Relaxed structures from a DFT study of Mn on Ga's site at the coherent twin boundary on (111) in GaP (F-43m)

They can include metastable forms and reference structures, such as a clean host or a free molecule. Learned potentials proposed many of the starting structures, and made any amorphous part.

A guest at one site (Ga143MnP144, charge -1, net moment 5 μB), relaxed in r2SCAN:
288
Lattice="11.5654 -6.6773 0 0 13.3546 0 0 0 37.8036" pbc="T T T"
Ga 3.855 -0.02 0.001
Ga 1.91 3.349 0.001
Ga 5.8 3.349 0.001
P 9.623 -3.334 2.345
P 0.01 0.006 2.349
P 3.855 -0.033 2.332
P 7.7 0.006 2.349
P 11.554 0.01 2.345
P 9.652 3.344 2.345
P 1.899 3.355 2.332
P 5.812 3.355 2.332
P 3.855 6.666 2.349
P 7.722 6.687 2.345
P 1.925 10.001 2.345
P 5.785 10.001 2.345
Ga 7.71 -4.452 3.126
Ga 1.948 -1.122 3.114
Ga 5.763 -1.122 3.114
Ga 9.628 -1.107 3.123
Ga 0.002 2.248 3.114
Mn 3.855 2.226 3.132
Ga 7.708 2.248 3.114
Ga 1.91 5.551 3.114
Ga 5.801 5.551 3.114
Ga 9.648 5.57 3.123
Ga 0 8.903 3.126
Ga 3.855 8.891 3.123
P 7.71 -4.452 5.492
P 1.929 -1.107 5.487
P 5.781 -1.107 5.486
P 9.637 -1.113 5.49
P 0.006 2.224 5.486
P 3.855 2.226 5.532
P 7.704 2.224 5.487
P 1.932 5.56 5.487
P 5.778 5.56 5.487
P 9.639 5.565 5.49
P 0 8.903 5.492
P 3.855 8.902 5.49
Ga 9.645 -5.561 6.268
Ga 3.855 -2.222 6.266
Ga 7.704 -2.222 6.268
Ga 1.945 1.123 6.286
Ga 5.766 1.123 6.286
Ga 9.631 1.116 6.268
Ga 0.004 4.449 6.266
Ga 3.855 4.432 6.286
Ga 7.707 4.449 6.266
Ga 1.928 7.782 6.268
Ga 5.782 7.782 6.268
Ga 0.007 11.133 6.268
P 3.855 -2.225 8.636
P 7.712 -2.225 8.637
P 9.638 1.111 8.637
P 0.001 4.451 8.636
P 7.709 4.451 8.636
P 11.564 4.452 8.637
P 1.929 7.791 8.637
P 5.781 7.791 8.637
P 9.637 7.788 8.637
P 1.918 1.107 8.653
P 5.792 1.107 8.653
P 3.855 4.463 8.653
Ga 5.783 -3.337 9.423
Ga 9.639 -3.34 9.423
Ga 3.855 0.002 9.427
Ga 7.714 -0.002 9.435
Ga 1.93 3.337 9.427
Ga 5.781 3.337 9.427
Ga 9.637 3.338 9.423
Ga 0.002 6.677 9.423
Ga 3.855 6.682 9.435
Ga 7.709 6.677 9.423
Ga 11.561 6.675 9.435
Ga 1.927 10.017 9.423
P 5.783 -3.338 11.804
P 9.638 -3.34 11.804
P 3.855 -0.001 11.807
P 7.714 -0.002 11.812
P 1.927 3.339 11.807
P 5.783 3.339 11.807
P 9.637 3.337 11.804
P 0.001 6.677 11.804
P 3.855 6.681 11.812
P 7.709 6.677 11.804
P 11.562 6.675 11.812
P 1.927 10.017 11.804
Ga 3.855 -2.226 12.59
Ga 7.711 -2.228 12.592
Ga 1.926 1.112 12.591
Ga 5.783 1.112 12.591
Ga 9.64 1.113 12.592
Ga 11.564 4.449 12.592
Ga 0 4.451 12.59
Ga 3.855 4.452 12.591
Ga 7.71 4.451 12.59
Ga 1.926 7.792 12.592
Ga 5.784 7.792 12.592
Ga 9.635 7.79 12.592
P 9.637 -5.564 14.956
P 3.855 -2.227 14.954
P 7.71 -2.227 14.956
P 1.927 1.113 14.955
P 5.783 1.113 14.955
P 9.639 1.113 14.956
P -0.001 4.452 14.954
P 3.855 4.452 14.955
P 7.711 4.452 14.954
P 1.927 7.791 14.956
P 5.784 7.791 14.956
P 0 11.127 14.956
Ga 7.71 -4.452 15.741
Ga 1.927 -1.113 15.738
Ga 5.782 -1.113 15.738
Ga 9.637 -1.113 15.739
Ga 0 2.226 15.738
Ga 3.855 2.225 15.738
Ga 7.71 2.226 15.738
Ga 1.927 5.564 15.738
Ga 5.783 5.564 15.738
Ga 9.638 5.564 15.739
Ga 0 8.903 15.741
Ga 3.855 8.903 15.739
P 7.71 -4.452 18.104
P 1.928 -1.113 18.102
P 5.783 -1.113 18.102
P 9.638 -1.113 18.102
P 0 2.226 18.102
P 3.855 2.226 18.102
P 7.71 2.226 18.102
P 1.927 5.564 18.102
P 5.783 5.564 18.102
P 9.638 5.564 18.102
P 0 8.903 18.104
P 3.855 8.903 18.102
Ga 5.782 -3.339 18.888
Ga 9.638 -3.339 18.888
Ga 0 0 18.888
Ga 3.855 0 18.888
Ga 7.71 0 18.888
Ga 1.927 3.338 18.888
Ga 5.782 3.338 18.888
Ga 9.637 3.338 18.888
Ga 0 6.677 18.888
Ga 3.855 6.677 18.888
Ga 7.71 6.677 18.888
Ga 1.928 10.016 18.888
P 5.783 -3.339 21.25
P 9.638 -3.339 21.25
P 0 0 21.249
P 3.855 0 21.249
P 7.71 0 21.249
P 1.927 3.338 21.249
P 5.783 3.338 21.249
P 9.638 3.338 21.25
P 0 6.677 21.25
P 3.855 6.677 21.249
P 7.71 6.677 21.25
P 1.928 10.016 21.25
Ga 9.638 -5.565 22.037
Ga 3.855 -2.226 22.037
Ga 7.71 -2.226 22.037
Ga 1.927 1.113 22.037
Ga 5.782 1.113 22.037
Ga 9.638 1.113 22.037
Ga 0 4.451 22.037
Ga 3.855 4.451 22.037
Ga 7.71 4.451 22.037
Ga 1.927 7.79 22.037
Ga 5.782 7.79 22.037
Ga 0 11.129 22.037
P 9.638 -5.565 24.397
P 3.855 -2.226 24.396
P 7.71 -2.226 24.397
P 1.927 1.113 24.396
P 5.783 1.113 24.396
P 9.638 1.113 24.397
P 0 4.451 24.396
P 3.855 4.451 24.396
P 7.71 4.451 24.396
P 1.928 7.79 24.397
P 5.783 7.79 24.397
P 0 11.129 24.397
Ga 7.71 -4.452 25.186
Ga 1.928 -1.113 25.185
Ga 5.782 -1.113 25.185
Ga 9.638 -1.113 25.186
Ga 0 2.226 25.185
Ga 3.855 2.226 25.186
Ga 7.71 2.226 25.185
Ga 1.927 5.564 25.185
Ga 5.783 5.564 25.185
Ga 9.638 5.564 25.186
Ga 0 8.903 25.186
Ga 3.855 8.903 25.186
P 7.71 -4.452 27.542
P 1.928 -1.113 27.542
P 5.782 -1.113 27.542
P 9.638 -1.113 27.542
P 0 2.226 27.542
P 3.855 2.226 27.542
P 7.71 2.226 27.542
P 1.927 5.564 27.542
P 5.783 5.564 27.542
P 9.638 5.564 27.542
P 0 8.903 27.542
P 3.855 8.903 27.542
Ga 5.783 -3.339 28.339
Ga 9.637 -3.339 28.339
Ga 0.001 0 28.337
Ga 3.855 0 28.339
Ga 7.709 0 28.337
Ga 1.928 3.338 28.339
Ga 5.782 3.338 28.339
Ga 9.638 3.338 28.339
Ga 0 6.677 28.339
Ga 3.855 6.676 28.337
Ga 7.71 6.677 28.339
Ga 1.927 10.016 28.339
P 5.783 -3.339 30.707
P 9.638 -3.339 30.707
P 0.002 0.001 30.704
P 3.855 0 30.707
P 7.708 0.001 30.704
P 1.928 3.338 30.707
P 5.782 3.338 30.707
P 9.638 3.339 30.707
P 0 6.677 30.707
P 3.855 6.675 30.704
P 7.71 6.677 30.707
P 1.928 10.016 30.707
Ga 7.71 -4.452 31.502
Ga 1.928 -1.112 31.502
Ga 5.783 -1.112 31.502
Ga 9.635 -1.111 31.498
Ga 0.001 2.226 31.502
Ga 3.855 2.226 31.505
Ga 7.71 2.226 31.502
Ga 1.928 5.564 31.502
Ga 5.783 5.564 31.502
Ga 9.641 5.566 31.498
Ga 0 8.903 31.502
Ga 3.855 8.899 31.498
P 9.632 -1.109 33.849
P 9.644 5.568 33.849
P 3.855 8.896 33.849
P 7.71 -4.452 33.856
P 1.929 -1.112 33.854
P 5.781 -1.112 33.854
P 0.002 2.227 33.854
P 3.855 2.226 33.858
P 7.708 2.227 33.854
P 1.928 5.562 33.854
P 5.783 5.562 33.854
P 0 8.903 33.856
Ga 9.641 -5.562 34.647
Ga 7.707 -2.225 34.647
Ga 11.558 -2.222 34.639
Ga 9.635 1.115 34.647
Ga 7.718 4.456 34.638
Ga 1.927 7.787 34.647
Ga 5.783 7.787 34.647
Ga 0.003 11.13 34.647
Ga 3.855 11.12 34.639
Ga 1.929 1.113 34.656
Ga 5.782 1.113 34.656
Ga 3.855 4.45 34.656
P 9.642 -5.562 37.002
P 7.706 -2.224 37.002
P 11.556 -2.22 36.986
P 1.934 1.116 37.008
P 5.777 1.116 37.008
P 9.634 1.116 37.002
P 3.855 4.444 37.008
P 7.72 4.457 36.986
P 1.927 7.785 37.002
P 5.783 7.785 37.002
P 0.005 11.131 37.002
P 3.855 11.117 36.986
Ga 9.636 -3.334 37.791
Ga 0.008 0.004 37.796
Ga 7.703 0.004 37.796
Ga 11.56 -0.001 37.791
Ga 9.64 3.344 37.791
Ga 3.855 6.668 37.796
Ga 7.716 6.677 37.791
Ga 1.931 10.011 37.791
Ga 5.78 10.011 37.791

A guest at one site (Ga143MnP144, charge -1, net moment 5 μB), relaxed in r2SCAN:
288
Lattice="11.5654 -6.6773 0 0 13.3546 0 0 0 37.8036" pbc="T T T"
P 5.777 -3.335 2.34
P 9.638 -3.341 2.345
P 0 0 2.349
P 3.853 0.001 2.345
P 7.71 0 2.348
P 1.927 3.337 2.345
P 5.789 3.342 2.34
P 9.639 3.34 2.345
P 0 6.671 2.34
P 3.855 6.677 2.348
P 7.712 6.678 2.345
P 1.926 10.017 2.345
Ga 7.703 -4.447 3.13
Ga 1.927 -1.112 3.148
Ga 5.78 -1.111 3.139
Ga 9.637 -1.116 3.139
Ga 0 2.225 3.148
Ga 3.862 2.23 3.13
Ga 7.713 2.227 3.139
Ga 1.928 5.561 3.139
Ga 5.785 5.567 3.139
Ga 9.639 5.565 3.148
Ga 0 8.895 3.13
Ga 3.852 8.905 3.139
P 7.701 -4.446 5.478
P 1.921 -1.109 5.499
P 5.778 -1.11 5.494
P 9.637 -1.118 5.494
P 0 2.219 5.499
P 3.864 2.231 5.478
P 7.715 2.228 5.494
P 1.928 5.559 5.494
P 5.787 5.567 5.494
P 9.644 5.568 5.499
P 0 8.892 5.478
P 3.85 8.906 5.494
Ga 9.621 -5.554 6.297
Ga 3.847 -2.221 6.288
Ga 7.705 -2.226 6.282
Ga 1.944 1.123 6.297
Ga 5.785 1.118 6.282
Ga 9.641 1.108 6.282
Ga 0 4.443 6.288
Ga 3.861 4.451 6.282
Ga 7.718 4.456 6.288
Ga 1.924 7.786 6.282
Ga 5.78 7.796 6.282
Ga 0 11.11 6.297
P 9.611 -5.549 8.626
P 3.844 -2.22 8.644
P 7.698 -2.215 8.638
P 1.954 1.128 8.626
P 5.797 1.118 8.639
P 9.635 1.098 8.638
P 0 4.44 8.644
P 3.867 4.462 8.638
P 7.721 4.458 8.644
P 1.93 7.775 8.638
P 5.768 7.796 8.638
P 0 11.098 8.626
Ga 9.619 -3.352 9.413
Ga 5.773 -3.333 9.422
Mn 0 0 9.444
Ga 3.852 0.024 9.413
Ga 7.71 0 9.425
Ga 1.946 3.325 9.413
Ga 5.792 3.345 9.422
Ga 9.659 3.329 9.413
Ga 0 6.666 9.422
Ga 3.855 6.677 9.425
Ga 7.713 6.701 9.413
Ga 1.906 10.007 9.413
P 5.781 -3.338 11.8
P 9.636 -3.347 11.798
P 0 0 11.849
P 3.849 0.006 11.798
P 7.71 0 11.803
P 1.929 3.33 11.798
P 5.784 3.34 11.8
P 9.646 3.341 11.798
P 0 6.676 11.8
P 3.855 6.677 11.803
P 7.716 6.683 11.798
P 1.919 10.019 11.798
Ga 9.654 -5.574 12.604
Ga 3.849 -2.222 12.575
Ga 7.715 -2.23 12.582
Ga 1.911 1.104 12.604
Ga 5.776 1.111 12.582
Ga 9.638 1.119 12.582
Ga 0 4.445 12.575
Ga 3.85 4.448 12.582
Ga 7.716 4.455 12.575
Ga 1.926 7.797 12.582
Ga 5.788 7.788 12.582
Ga 0 11.147 12.604
P 3.852 -2.224 14.945
P 7.708 -2.226 14.95
P 5.783 1.115 14.95
P 9.639 1.111 14.95
P 0 4.449 14.945
P 3.857 4.451 14.95
P 7.713 4.453 14.945
P 1.926 7.789 14.95
P 5.782 7.792 14.95
P 9.628 -5.559 14.969
P 1.937 1.119 14.969
P 0 11.118 14.969
Ga 7.705 -4.449 15.743
Ga 1.926 -1.112 15.736
Ga 5.78 -1.112 15.729
Ga 9.638 -1.115 15.729
Ga 0 2.224 15.736
Ga 3.859 2.229 15.743
Ga 7.712 2.227 15.729
Ga 1.927 5.562 15.729
Ga 5.785 5.565 15.729
Ga 9.639 5.565 15.736
Ga 0 8.898 15.743
Ga 3.853 8.905 15.729
P 7.705 -4.449 18.108
P 1.929 -1.113 18.103
P 5.782 -1.112 18.097
P 9.638 -1.114 18.097
P 0 2.227 18.103
P 3.86 2.229 18.108
P 7.711 2.227 18.097
P 1.927 5.563 18.097
P 5.784 5.565 18.097
P 9.637 5.564 18.103
P 0 8.898 18.108
P 3.854 8.904 18.097
Ga 5.779 -3.336 18.886
Ga 9.637 -3.338 18.885
Ga 0 0 18.883
Ga 3.855 0.001 18.885
Ga 7.71 0 18.88
Ga 1.928 3.339 18.885
Ga 5.786 3.341 18.886
Ga 9.638 3.338 18.885
Ga 0 6.673 18.886
Ga 3.855 6.677 18.88
Ga 7.709 6.678 18.885
Ga 1.927 10.015 18.885
P 9.637 -3.338 21.25
P 0 0 21.249
P 3.856 0 21.25
P 7.71 0 21.246
P 1.928 3.339 21.25
P 9.638 3.338 21.25
P 3.855 6.677 21.246
P 7.71 6.678 21.25
P 1.928 10.015 21.25
P 5.781 -3.337 21.251
P 5.785 3.34 21.251
P 0 6.675 21.251
Ga 9.637 -5.564 22.033
Ga 3.854 -2.225 22.036
Ga 7.709 -2.225 22.033
Ga 1.927 1.113 22.033
Ga 5.783 1.113 22.033
Ga 9.637 1.112 22.033
Ga 0 4.45 22.035
Ga 3.856 4.452 22.033
Ga 7.711 4.452 22.036
Ga 1.927 7.789 22.033
Ga 5.782 7.791 22.033
Ga 0 11.129 22.033
P 9.638 -5.564 24.397
P 3.855 -2.225 24.398
P 7.71 -2.225 24.397
P 1.927 1.113 24.397
P 5.783 1.113 24.397
P 9.638 1.113 24.397
P 0 4.451 24.398
P 3.855 4.452 24.397
P 7.711 4.452 24.398
P 1.928 7.79 24.397
P 5.782 7.79 24.397
P 0 11.129 24.397
Ga 7.71 -4.451 25.182
Ga 1.927 -1.113 25.183
Ga 5.782 -1.113 25.183
Ga 9.637 -1.113 25.183
Ga 0 2.225 25.183
Ga 3.855 2.226 25.182
Ga 7.71 2.226 25.183
Ga 1.927 5.564 25.183
Ga 5.782 5.565 25.183
Ga 9.638 5.565 25.183
Ga 0 8.903 25.182
Ga 3.855 8.903 25.183
P 7.71 -4.451 27.543
P 1.927 -1.113 27.543
P 5.783 -1.113 27.543
P 9.638 -1.113 27.543
P 0 2.226 27.543
P 3.855 2.226 27.543
P 7.71 2.226 27.543
P 1.928 5.565 27.543
P 5.783 5.565 27.543
P 9.638 5.565 27.543
P 0 8.903 27.543
P 3.855 8.903 27.543
Ga 5.782 -3.339 28.336
Ga 9.637 -3.339 28.336
Ga 0 0 28.336
Ga 3.855 0 28.336
Ga 7.71 0 28.336
Ga 1.927 3.339 28.336
Ga 5.782 3.339 28.336
Ga 9.638 3.339 28.336
Ga 0 6.677 28.336
Ga 3.855 6.677 28.336
Ga 7.71 6.678 28.336
Ga 1.927 10.016 28.336
P 5.783 -3.338 30.708
P 9.638 -3.338 30.708
P 0 0 30.707
P 3.855 0 30.708
P 7.71 0 30.708
P 1.928 3.339 30.708
P 5.783 3.339 30.708
P 9.638 3.339 30.708
P 0 6.678 30.708
P 3.855 6.678 30.708
P 7.71 6.678 30.708
P 1.927 10.016 30.708
Ga 7.71 -4.451 31.5
Ga 1.927 -1.112 31.499
Ga 5.783 -1.113 31.499
Ga 9.638 -1.113 31.499
Ga 0 2.226 31.499
Ga 3.855 2.226 31.5
Ga 7.71 2.226 31.499
Ga 1.928 5.565 31.499
Ga 5.783 5.565 31.499
Ga 9.638 5.565 31.499
Ga 0 8.903 31.5
Ga 3.855 8.903 31.499
P 7.71 -4.451 33.856
P 1.927 -1.112 33.855
P 5.783 -1.113 33.855
P 9.638 -1.113 33.855
P 0 2.225 33.855
P 3.855 2.226 33.856
P 7.71 2.226 33.855
P 1.928 5.565 33.855
P 5.783 5.565 33.855
P 9.638 5.565 33.855
P 0 8.903 33.856
P 3.855 8.903 33.855
Ga 9.638 -5.564 34.647
Ga 3.854 -2.225 34.644
Ga 7.71 -2.225 34.647
Ga 1.927 1.113 34.647
Ga 5.783 1.113 34.647
Ga 9.638 1.113 34.647
Ga 0 4.451 34.644
Ga 3.855 4.452 34.647
Ga 7.711 4.452 34.644
Ga 1.928 7.79 34.647
Ga 5.783 7.79 34.647
Ga 0 11.129 34.647
P 9.638 -5.565 37.003
P 3.853 -2.224 36.999
P 7.71 -2.226 37.003
P 1.927 1.113 37.003
P 5.783 1.113 37.003
P 9.638 1.113 37.003
P 0 4.449 36.999
P 3.855 4.452 37.003
P 7.712 4.453 36.999
P 1.927 7.79 37.003
P 5.782 7.79 37.003
P 0 11.13 37.003
Ga 5.78 -3.337 37.791
Ga 9.638 -3.339 37.795
Ga 0 0 37.799
Ga 3.855 0 37.795
Ga 7.71 0 37.796
Ga 1.927 3.338 37.795
Ga 5.786 3.341 37.791
Ga 9.638 3.339 37.795
Ga 0 6.674 37.791
Ga 3.855 6.678 37.796
Ga 7.711 6.677 37.795
Ga 1.927 10.017 37.795

A guest at one site (Ga143MnP144, charge -1, net moment 5 μB), relaxed in r2SCAN:
288
Lattice="11.5654 -6.6773 0 0 13.3546 0 0 0 37.8036" pbc="T T T"
P 5.781 -3.338 2.345
P 9.638 -3.339 2.347
P 0 0 2.347
P 3.854 0 2.347
P 7.709 0.001 2.345
P 1.927 3.338 2.347
P 5.782 3.338 2.347
P 9.639 3.339 2.345
P 0 6.676 2.345
P 3.855 6.676 2.345
P 7.711 6.678 2.345
P 1.927 10.017 2.347
Ga 7.709 -4.45 3.137
Ga 1.927 -1.112 3.142
Ga 5.782 -1.113 3.139
Ga 9.636 -1.112 3.137
Ga 0.001 2.226 3.142
Ga 3.854 2.225 3.142
Ga 7.711 2.227 3.137
Ga 1.927 5.564 3.139
Ga 5.784 5.565 3.137
Ga 9.638 5.565 3.139
Ga 0 8.902 3.137
Ga 3.854 8.902 3.137
P 7.708 -4.45 5.49
P 1.927 -1.11 5.496
P 5.781 -1.112 5.494
P 9.635 -1.112 5.49
P 0.002 2.225 5.496
P 3.853 2.225 5.496
P 7.712 2.228 5.49
P 1.927 5.563 5.494
P 5.785 5.565 5.49
P 9.639 5.565 5.494
P 0 8.901 5.49
P 3.854 8.901 5.49
Ga 9.635 -5.561 6.284
Ga 7.709 -2.225 6.286
Ga 11.562 -2.225 6.284
Ga 1.927 1.113 6.309
Ga 5.785 1.116 6.284
Ga 9.638 1.113 6.284
Ga 3.859 4.452 6.284
Ga 7.712 4.453 6.286
Ga 1.927 7.789 6.286
Ga 5.783 7.79 6.284
Ga 0.001 11.126 6.284
Ga 3.853 11.126 6.284
P 9.634 -5.563 8.633
P 7.71 -2.226 8.64
P 11.562 -2.223 8.633
P 5.786 1.115 8.633
P 9.638 1.113 8.637
P 3.858 4.454 8.633
P 7.71 4.452 8.64
P 1.927 7.79 8.64
P 5.782 7.79 8.637
P -0.001 11.125 8.633
P 3.855 11.125 8.633
P 1.927 1.113 8.657
Ga 9.639 -3.339 9.438
Ga 3.87 -0.008 9.447
Ga 7.71 0.001 9.436
Ga 11.564 0 9.436
Ga 5.781 3.338 9.438
Ga 9.639 3.338 9.436
Ga 1.927 3.356 9.447
Ga 3.856 6.677 9.436
Ga 7.71 6.679 9.436
Ga 11.55 6.669 9.447
Ga 1.927 10.017 9.438
Ga 5.782 10.015 9.436
P 9.647 -3.345 11.807
P 3.889 -0.02 11.788
P 7.726 -0.004 11.805
P 11.561 0.016 11.805
P 5.772 3.333 11.807
P 9.626 3.327 11.805
P 1.927 3.378 11.788
P 3.859 6.693 11.805
P 7.694 6.673 11.805
P 11.531 6.657 11.789
P 1.927 10.027 11.807
P 5.794 10.004 11.805
Ga 3.873 -2.214 12.575
Ga 7.72 -2.232 12.583
Mn 1.927 1.112 12.586
Ga 5.781 1.091 12.575
Ga 9.637 1.113 12.59
Ga 7.7 4.446 12.583
Ga 0.019 4.461 12.575
Ga 3.835 4.461 12.575
Ga 11.546 4.463 12.575
Ga 1.927 7.801 12.583
Ga 5.782 7.79 12.59
Ga 9.638 7.768 12.575
P 9.644 -5.562 14.946
P 3.85 -2.221 14.946
P 7.711 -2.226 14.948
P 5.776 1.115 14.946
P 0.001 4.445 14.946
P 3.853 4.445 14.946
P 7.709 4.451 14.949
P 1.927 7.791 14.948
P 0.005 11.133 14.946
P 1.927 1.113 14.988
P 9.637 1.113 14.953
P 5.782 7.79 14.953
Ga 7.717 -4.455 15.728
Ga 1.927 -1.092 15.746
Ga 5.779 -1.111 15.725
Ga 9.644 -1.118 15.728
Ga 0.018 2.215 15.746
Ga 3.837 2.215 15.746
Ga 7.703 2.222 15.728
Ga 1.927 5.56 15.725
Ga 5.776 5.56 15.728
Ga 9.641 5.566 15.725
Ga 0 8.911 15.728
Ga 3.854 8.911 15.728
P 7.71 -4.45 18.098
P 11.556 -4.446 18.114
P 5.781 -1.112 18.095
P 9.636 -1.114 18.098
P 3.864 2.231 18.114
P 7.71 2.227 18.098
P 1.927 5.563 18.095
P 5.784 5.564 18.098
P 9.639 5.565 18.095
P 0.001 8.902 18.098
P 3.853 8.902 18.098
P 1.927 12.231 18.114
Ga 5.781 -3.338 18.878
Ga 9.633 -3.337 18.89
Ga 0.001 0.001 18.882
Ga 3.853 0.001 18.882
Ga 7.708 0.001 18.878
Ga 1.927 3.336 18.882
Ga 5.786 3.341 18.89
Ga 9.639 3.339 18.878
Ga 0 6.676 18.878
Ga 3.855 6.676 18.878
Ga 7.711 6.678 18.878
Ga 1.927 10.011 18.89
P 5.782 -3.338 21.246
P 3.856 -0.001 21.25
P 7.709 0 21.246
P 1.927 3.34 21.25
P 9.638 3.339 21.246
P 0 6.676 21.246
P 3.855 6.677 21.246
P 7.711 6.678 21.246
P 11.564 6.677 21.25
P 9.633 -3.336 21.255
P 5.787 3.341 21.255
P 1.927 10.011 21.255
Ga 9.637 -5.564 22.032
Ga 3.855 -2.226 22.032
Ga 7.706 -2.224 22.034
Ga 1.927 1.113 22.031
Ga 5.783 1.113 22.032
Ga 9.637 1.113 22.029
Ga -0.001 4.452 22.032
Ga 3.855 4.452 22.032
Ga 7.713 4.453 22.034
Ga 1.927 7.786 22.034
Ga 5.782 7.79 22.029
Ga 0 11.128 22.032
P 9.637 -5.564 24.397
P 3.855 -2.226 24.397
P 7.708 -2.225 24.399
P 1.927 1.113 24.396
P 5.783 1.113 24.397
P 9.638 1.113 24.395
P -0.001 4.452 24.397
P 3.855 4.452 24.397
P 7.712 4.453 24.399
P 1.927 7.788 24.399
P 5.782 7.79 24.395
P -0.001 11.128 24.398
Ga 7.709 -4.451 25.181
Ga 1.927 -1.113 25.181
Ga 5.781 -1.112 25.183
Ga 9.637 -1.113 25.181
Ga -0.001 2.226 25.181
Ga 3.855 2.226 25.181
Ga 7.71 2.226 25.181
Ga 1.927 5.563 25.183
Ga 5.783 5.565 25.181
Ga 9.638 5.565 25.183
Ga -0.001 8.902 25.181
Ga 3.855 8.902 25.181
P 7.71 -4.451 27.543
P 1.927 -1.113 27.543
P 5.782 -1.113 27.545
P 9.637 -1.113 27.543
P 0 2.226 27.543
P 3.855 2.226 27.543
P 7.71 2.226 27.543
P 1.927 5.564 27.545
P 5.783 5.565 27.543
P 9.638 5.565 27.545
P 0 8.903 27.543
P 3.855 8.903 27.543
Ga 5.782 -3.339 28.335
Ga 9.637 -3.339 28.334
Ga 0 0 28.335
Ga 3.854 0 28.335
Ga 7.71 0 28.335
Ga 1.927 3.338 28.335
Ga 5.782 3.339 28.334
Ga 9.638 3.339 28.335
Ga -0.001 6.677 28.335
Ga 3.855 6.677 28.335
Ga 7.71 6.677 28.335
Ga 1.927 10.016 28.334
P 5.782 -3.339 30.709
P 9.638 -3.339 30.708
P 0 0 30.709
P 3.855 0 30.709
P 7.71 0 30.709
P 1.927 3.339 30.709
P 5.782 3.339 30.708
P 9.638 3.339 30.709
P 0 6.677 30.709
P 3.855 6.677 30.709
P 7.71 6.677 30.709
P 1.927 10.016 30.708
Ga 7.71 -4.451 31.499
Ga 1.927 -1.113 31.499
Ga 5.783 -1.113 31.499
Ga 9.638 -1.113 31.499
Ga 0 2.226 31.499
Ga 3.855 2.226 31.499
Ga 7.71 2.226 31.499
Ga 1.927 5.565 31.499
Ga 5.783 5.565 31.499
Ga 9.638 5.565 31.499
Ga 0 8.903 31.499
Ga 3.855 8.903 31.499
P 7.71 -4.451 33.856
P 1.927 -1.113 33.856
P 5.782 -1.113 33.856
P 9.638 -1.113 33.856
P 0 2.226 33.856
P 3.855 2.226 33.856
P 7.71 2.226 33.856
P 1.927 5.565 33.856
P 5.782 5.564 33.856
P 9.637 5.564 33.856
P 0 8.903 33.856
P 3.855 8.903 33.856
Ga 9.638 -5.564 34.645
Ga 3.855 -2.225 34.645
Ga 7.71 -2.226 34.645
Ga 1.927 1.113 34.646
Ga 5.782 1.113 34.645
Ga 9.638 1.113 34.645
Ga 0 4.452 34.645
Ga 3.855 4.451 34.645
Ga 7.71 4.452 34.645
Ga 1.927 7.79 34.645
Ga 5.783 7.79 34.645
Ga 0 11.129 34.645
P 9.638 -5.564 37.003
P 3.855 -2.225 37.003
P 7.71 -2.226 37.003
P 1.927 1.113 37.003
P 5.782 1.113 37.003
P 9.638 1.113 37.003
P 0 4.451 37.003
P 3.855 4.451 37.003
P 7.71 4.451 37.003
P 1.927 7.791 37.003
P 5.782 7.79 37.003
P 0 11.129 37.003
Ga 5.782 -3.338 37.793
Ga 9.638 -3.339 37.794
Ga 0 0 37.795
Ga 3.855 0 37.795
Ga 7.71 0 37.793
Ga 1.927 3.339 37.795
Ga 5.782 3.339 37.794
Ga 9.638 3.339 37.793
Ga 0 6.677 37.793
Ga 3.855 6.677 37.793
Ga 7.711 6.678 37.793
Ga 1.927 10.016 37.794
